Relaxed surfaces of CaZr2N3 (I4/mmm)

Miller indices refer to the conventional cell with roughly a = 3.3 Å, c = 13.9 Å. A slab's termination, or an adsorbate's site, needn't be the most stable one. Unless it was free, the lattice is the bulk crystal's, which may come from another functional.

A (001) slab (2 Ca, 6 N and 4 Zr atoms), relaxed in PBEsol with the first 4 atoms held:
12
Lattice="3.2812 0 0 0 3.2812 0 0 0 26.5209" pbc="T T F"
Ca 0 0 12.144
N 1.641 1.641 12.144
Zr 1.641 1.641 14.376
N 0 0 14.513
N 1.641 1.641 7.579
Zr 0 0 7.682
N 0 0 9.78
Zr 1.641 1.641 9.929
N 1.641 1.641 16.651
Zr 0 0 16.864
N 0 0 18.863
Ca 1.641 1.641 19.204

A (110) slab (5 Ca, 15 N and 10 Zr atoms), relaxed in PBEsol:
30
Lattice="4.6403 0 0 -2.3201 6.8664 0 0 0 24.3005" pbc="T T F"
Ca 0 0 7.274
N 2.32 0 7.364
N 0 2.414 7.618
N 2.32 4.452 7.618
Zr 2.32 2.267 7.697
Zr 0 4.599 7.697
N 0 0 9.76
Ca 2.32 0 9.813
N 2.32 2.346 9.822
N 0 4.521 9.822
Zr 0 2.189 9.863
Zr 2.32 4.678 9.863
Ca 0 0 12.15
N 2.32 0 12.15
Zr 2.32 2.23 12.15
N 0 2.368 12.15
N 2.32 4.498 12.15
Zr 0 4.637 12.15
Zr 0 2.189 14.438
Zr 2.32 4.678 14.438
N 0 0 14.54
Ca 2.32 0 14.488
N 2.32 2.346 14.479
N 0 4.521 14.479
Zr 2.32 2.267 16.604
Zr 0 4.599 16.604
N 0 2.414 16.682
N 2.32 4.452 16.682
N 2.32 0 16.937
Ca 0 0 17.027
